Relaxed crystal structures

MgPb3 (P-6m2), relaxed in r2SCAN:
{"group": "P-6m2", "cell": {"a": 3.514, "c": 10.802}, "sites": [["Mg", "1a", 0, 0, 0], ["Pb", "1b", 0, 0, 0.5], ["Pb", "2h", "1/3", "2/3", 0.2279]]}

MgSn3 (Pm-3m), relaxed in PBEsol:
{"group": "Pm-3m", "cell": {"a": 4.642}, "sites": [["Mg", "1a", 0, 0, 0], ["Sn", "3c", 0, 0.5, 0.5]]}

BaPb3 (R-3m), relaxed in r2SCAN:
{"group": "R-3m", "cell": {"a": 7.429, "c": 25.802}, "sites": [["Ba", "3a", 0, 0, 0], ["Ba", "6c", 0, 0, 0.2162], ["Pb", "9e", 0.5, 0, 0], ["Pb", "18h", 0.143, 0.857, 0.5569]]}
